Relaxed structures: Zn0.1875Cd0.8125Se/Zn0.375Cd0.25Mg0.375S0.0625Se0.8125Te0.125 on InP(001)

Each layer is strained to the substrate's lattice, and an alloy is one quasirandom cell.

Bulk Zn0.375Cd0.25Mg0.375S0.0625Se0.8125Te0.125, strained in its (001) plane (4 Cd, 6 Mg, 1 S, 13 Se, 2 Te and 6 Zn atoms), relaxed in r2SCAN+rVV10:
32
Lattice="8.3226 0 0 0 8.3226 0 0 0 11.8991" pbc="T T T"
Zn 4.184 4.206 0.716
Mg 4.201 8.264 0.708
Zn 8.304 0.023 0.794
Zn 8.299 4.148 0.786
Se 2.099 4.12 2.05
Se 2.048 0.076 2.104
Se 6.307 0.032 2.223
Se 6.229 4.139 2.154
Mg 2.071 6.243 3.401
Zn 6.282 6.221 3.503
Zn 6.269 2.109 3.646
Mg 2.079 2.122 3.652
Se 4.229 2.028 5.047
Se 8.272 2.188 5.125
Te 8.306 6.144 5.134
Te 4.206 6.302 5.056
Cd 0.015 0.084 6.733
Mg 4.161 0.118 6.744
Cd 4.118 4.085 6.699
Zn 8.3 4.076 6.716
Se 1.943 4.129 8.228
Se 6.323 4.147 8.153
Se 2.143 8.308 8.323
Se 6.192 8.317 8.254
Mg 2.063 2.084 9.769
Cd 6.269 2.109 9.787
Mg 2.089 6.187 9.806
Cd 6.201 6.192 9.814
Se 0.043 2.083 11.342
Se 4.121 2.149 11.277
S 4.1 6.16 11.282
Se 0.021 6.246 11.358

A superlattice of the two layers (24 Cd, 9 Mg, 1 S, 43 Se, 4 Te and 15 Zn atoms), relaxed in r2SCAN:
96
Lattice="8.3226 0 0 0 8.3226 0 0 0 36.5061" pbc="T T T"
Zn 8.284 0.101 0.718
Cd 8.294 4.045 0.731
Cd 4.188 0.105 0.784
Cd 4.197 4.071 0.778
Se 1.939 0.061 2.198
Se 6.379 0.06 2.265
Se 2.063 4.135 2.323
Se 6.269 4.136 2.39
Cd 1.999 6.292 3.836
Cd 1.999 2.06 3.931
Cd 6.331 6.292 3.887
Cd 6.333 2.06 3.984
Se 4.152 2.077 5.432
Se 4.152 6.263 5.361
Se 0.02 6.253 5.616
Se 0.021 2.086 5.683
Zn 0.015 4.188 7.003
Cd 4.167 4.192 6.994
Zn 0.016 8.31 6.995
Cd 4.167 8.308 7.004
Se 6.367 8.321 8.449
Se 1.973 4.174 8.479
Se 6.369 4.174 8.473
Se 1.975 8.321 8.456
Cd 2.017 2.07 10.078
Cd 6.325 2.07 10.078
Cd 2.016 6.262 10.087
Cd 6.326 6.263 10.088
Se 4.168 2.084 11.596
Se 4.168 6.249 11.595
Se 0.012 1.966 11.796
Se 0.013 6.36 11.796
Cd 4.158 0.002 13.219
Cd 0.02 4.165 13.247
Cd 4.154 4.169 13.203
Zn 0.022 8.321 13.276
Se 6.346 8.309 14.71
Se 2.1 4.176 14.846
Se 6.235 4.182 14.804
Se 1.994 8.312 14.751
Cd 6.268 2.061 16.334
Cd 2.061 2.06 16.399
Cd 2.057 6.267 16.444
Cd 6.275 6.269 16.393
Se 4.194 2.109 17.948
Se 8.295 2.076 18.009
Se 4.189 6.21 18.014
Se 8.302 6.253 18.083
Zn 4.203 4.129 19.332
Mg 4.211 0.03 19.416
Zn 8.289 0.036 19.394
Zn 8.289 4.131 19.38
Se 2.093 4.087 20.64
Se 2.017 0.081 20.73
Se 6.237 4.12 20.789
Se 6.329 0.046 20.882
Mg 2.052 6.22 21.988
Zn 6.272 6.216 22.129
Mg 2.05 2.114 22.28
Zn 6.273 2.111 22.3
Se 4.207 2.029 23.669
Te 8.307 6.129 23.749
Te 4.18 6.314 23.662
Se 8.273 2.179 23.777
Cd 4.112 4.097 25.309
Cd 0.018 0.058 25.365
Mg 4.153 0.127 25.372
Zn 8.299 4.076 25.351
Se 6.314 4.142 26.772
Se 1.947 4.138 26.852
Se 6.184 8.308 26.876
Se 2.148 8.312 26.959
Mg 2.05 2.099 28.389
Cd 6.259 2.103 28.412
Mg 2.118 6.186 28.428
Cd 6.211 6.182 28.441
Se 4.104 2.156 29.898
S 4.106 6.137 29.907
Se 0.039 2.079 29.962
Se 0.041 6.233 29.969
Mg 4.176 8.254 31.188
Zn 8.301 0.009 31.307
Zn 8.302 4.143 31.313
Zn 4.175 4.195 31.27
Se 2.053 0.047 32.604
Se 2.08 4.107 32.614
Se 6.273 0.027 32.686
Se 6.243 4.142 32.693
Mg 2.035 6.246 33.947
Zn 6.269 6.257 34.008
Zn 6.263 2.073 34.146
Mg 2.066 2.064 34.17
Se 4.232 2.087 35.54
Se 8.256 1.973 35.617
Te 4.2 6.248 35.577
Te 8.269 6.323 35.673
